Relaxed crystal structures

Ba2LuInSe5 (Cmc21), relaxed in r2SCAN+rVV10:
{"group": "Cmc2_1", "cell": {"a": 4.232, "b": 18.724, "c": 13.305}, "sites": [["Ba", "4a", 0, 0.1179, 0], ["Ba", "4a", 0, 0.1337, 0.3691], ["Lu", "4a", 0, 0.211, 0.664], ["In", "4a", 0, 0.4477, 0.2447], ["Se", "4a", 0, 0.052, 0.6304], ["Se", "4a", 0, 0.291, 0.0274], ["Se", "4a", 0, 0.3116, 0.31], ["Se", "4a", 0, 0.3547, 0.6817], ["Se", "4a", 0, 0.4949, 0.9159]]}

BaIn2SiS6 (P1), relaxed in r2SCAN+rVV10:
{"group": "P1", "cell": {"a": 6.457, "b": 6.797, "c": 6.132, "alpha": 109.68, "beta": 94.59, "gamma": 97.28}, "sites": [["Ba", "1a", 0, 0, 0], ["Si", "1a", 0.1498, 0.4413, 0.6474], ["In", "1a", 0.5964, 0.1806, 0.5034], ["In", "1a", 0.4667, 0.5687, 0.2243], ["S", "1a", 0.3763, 0.687, 0.8863], ["S", "1a", 0.8641, 0.4583, 0.7987], ["S", "1a", 0.7459, 0.858, 0.4538], ["S", "1a", 0.2249, 0.1312, 0.5823], ["S", "1a", 0.1065, 0.5078, 0.3358], ["S", "1a", 0.5517, 0.21, 0.1147]]}

Ba2In6Se11 (P1), relaxed in r2SCAN+rVV10:
{"group": "P1", "cell": {"a": 8.427, "b": 8.675, "c": 9.5, "alpha": 107.98, "beta": 106.54, "gamma": 106.55}, "sites": [["Ba", "1a", 0.985, 0.962, 0.954], ["Ba", "1a", 0.2191, 0.4185, 0.6238], ["In", "1a", 0.5929, 0.007, 0.2382], ["In", "1a", 0.7393, 0.3993, 0.7055], ["In", "1a", 0.1844, 0.5507, 0.098], ["In", "1a", 0.3493, 0.9138, 0.5487], ["In", "1a", 0.5664, 0.3151, 0.0065], ["In", "1a", 0.6896, 0.6958, 0.4529], ["Se", "1a", 0.296, 0.7831, -0.0065], ["Se", "1a", 0.454, 0.1553, 0.4411], ["Se", "1a", 0.6525, 0.5726, 0.9216], ["Se", "1a", 0.8513, 0.9408, 0.3826], ["Se", "1a", 0.9656, 0.2783, 0.8227], ["Se", "1a", 0.0852, 0.6259, 0.3299], ["Se", "1a", 0.2624, 0.0939, 0.7615], ["Se", "1a", 0.4147, 0.4138, 0.2081], ["Se", "1a", 0.569, 0.7904, 0.6738], ["Se", "1a", 0.7851, 0.1983, 0.1392], ["Se", "1a", 0.9271, 0.6163, 0.6227]]}

Ba2In4Ga2S11 (P1), relaxed in r2SCAN+rVV10:
{"group": "P1", "cell": {"a": 7.898, "b": 8.53, "c": 8.587, "alpha": 106.56, "beta": 106.39, "gamma": 108.49}, "sites": [["Ba", "1a", 0.985, 0.962, 0.954], ["Ba", "1a", 0.1953, 0.432, 0.5444], ["Ga", "1a", 0.5902, 0.0189, 0.1887], ["In", "1a", 0.7386, 0.4102, 0.6528], ["Ga", "1a", 0.1947, 0.574, 0.0503], ["In", "1a", 0.3334, 0.9278, 0.5048], ["In", "1a", 0.5489, 0.3319, -0.0269], ["In", "1a", 0.6972, 0.7325, 0.415], ["S", "1a", 0.3181, 0.7923, -0.0408], ["S", "1a", 0.4584, 0.1528, 0.3776], ["S", "1a", 0.6246, 0.5647, 0.8568], ["S", "1a", 0.8424, 0.967, 0.3216], ["S", "1a", 0.9799, 0.3187, 0.7989], ["S", "1a", 0.0717, 0.6598, 0.2471], ["S", "1a", 0.243, 0.1007, 0.7185], ["S", "1a", 0.3982, 0.4535, 0.1784], ["S", "1a", 0.5685, 0.8239, 0.6387], ["S", "1a", 0.7738, 0.2271, 0.121], ["S", "1a", 0.9304, 0.6478, 0.5852]]}

BaIn3S5Cl (P1), relaxed in r2SCAN+rVV10:
{"group": "P1", "cell": {"a": 6.79, "b": 7.039, "c": 5.948, "alpha": 110.95, "beta": 93.93, "gamma": 94.02}, "sites": [["Ba", "1a", 0, 0, 0], ["In", "1a", 0.1284, 0.4317, 0.675], ["In", "1a", 0.5706, 0.1695, 0.4827], ["In", "1a", 0.5882, 0.5726, 0.1383], ["S", "1a", 0.3543, 0.7205, 0.9185], ["S", "1a", 0.781, 0.4937, 0.7481], ["S", "1a", 0.7709, 0.8817, 0.4357], ["S", "1a", 0.2261, 0.0885, 0.549], ["Cl", "1a", 0.0986, 0.47, 0.2682], ["S", "1a", 0.5578, 0.2145, 0.0887]]}

BaIn2SnS6 (P1), relaxed in r2SCAN+rVV10:
{"group": "P1", "cell": {"a": 6.527, "b": 6.666, "c": 6.38, "alpha": 103.11, "beta": 97.77, "gamma": 97.67}, "sites": [["Ba", "1a", 0, 0, 0], ["Sn", "1a", 0.1571, 0.4413, 0.61], ["In", "1a", 0.5947, 0.1511, 0.4712], ["In", "1a", 0.4785, 0.5707, 0.1866], ["S", "1a", 0.3932, 0.7216, 0.866], ["S", "1a", 0.841, 0.4182, 0.7627], ["S", "1a", 0.7555, 0.8369, 0.4271], ["S", "1a", 0.236, 0.0921, 0.5552], ["S", "1a", 0.1104, 0.51, 0.2579], ["S", "1a", 0.5492, 0.2127, 0.1043]]}

BaIn2GeS6 (P1), relaxed in r2SCAN+rVV10:
{"group": "P1", "cell": {"a": 6.501, "b": 6.759, "c": 6.183, "alpha": 108.23, "beta": 95.25, "gamma": 97.54}, "sites": [["Ba", "1a", 0, 0, 0], ["Ge", "1a", 0.1549, 0.442, 0.6382], ["In", "1a", 0.5991, 0.1777, 0.4979], ["In", "1a", 0.4726, 0.5729, 0.2159], ["S", "1a", 0.3848, 0.7014, 0.8839], ["S", "1a", 0.8601, 0.4554, 0.7926], ["S", "1a", 0.7518, 0.8575, 0.4484], ["S", "1a", 0.2319, 0.1193, 0.5759], ["S", "1a", 0.1102, 0.5082, 0.3123], ["S", "1a", 0.5558, 0.2149, 0.1149]]}

BaIn2SiS6 (Cc), relaxed in r2SCAN+rVV10:
{"group": "Cc", "cell": {"a": 12.708, "b": 6.204, "c": 12.835, "beta": 99.71}, "sites": [["Ba", "4a", 0, 0.9437, 0], ["In", "4a", 0.0971, 0.5682, 0.2976], ["Si", "4a", 0.2228, 0.5644, 0.5746], ["In", "4a", 0.2922, 0.0511, 0.7257], ["S", "4a", 0.0652, 0.4452, 0.1103], ["S", "4a", 0.1105, 0.9568, 0.2666], ["S", "4a", 0.233, 0.3933, 0.4331], ["S", "4a", 0.2684, 0.885, 0.547], ["S", "4a", 0.3432, 0.4349, 0.6909], ["S", "4a", 0.4342, 0.9757, 0.8724]]}

BaIn2SiS6 (Cc), relaxed in r2SCAN+rVV10:
{"group": "Cc", "cell": {"a": 12.819, "b": 6.354, "c": 13.807, "beta": 114.57}, "sites": [["Ba", "4a", 0, 0.9537, 0], ["In", "4a", 0.1151, 0.5903, 0.2852], ["In", "4a", 0.234, 0.5505, 0.5922], ["Si", "4a", 0.3162, 0.0479, 0.7259], ["S", "4a", 0.0479, 0.4693, 0.1005], ["S", "4a", 0.1691, 0.9627, 0.2601], ["S", "4a", 0.2479, 0.3894, 0.4362], ["S", "4a", 0.2697, 0.9268, 0.5686], ["S", "4a", 0.3877, 0.3556, 0.7396], ["S", "4a", 0.4511, 0.8648, 0.8383]]}

BaIn2SiS6 (Cc), relaxed in r2SCAN+rVV10:
{"group": "Cc", "cell": {"a": 12.921, "b": 6.463, "c": 12.105, "beta": 98.75}, "sites": [["Ba", "4a", 0, 0.9132, 0], ["Si", "4a", 0.07, 0.582, 0.3052], ["In", "4a", 0.2088, 0.5726, 0.5901], ["In", "4a", 0.2949, 0.0816, 0.7352], ["S", "4a", 0.0324, 0.4611, 0.1413], ["S", "4a", 0.1123, 0.8981, 0.2883], ["S", "4a", 0.1833, 0.3932, 0.4036], ["S", "4a", 0.246, 0.93, 0.5502], ["S", "4a", 0.3615, 0.4307, 0.7058], ["S", "4a", 0.4297, 0.9224, 0.8796]]}
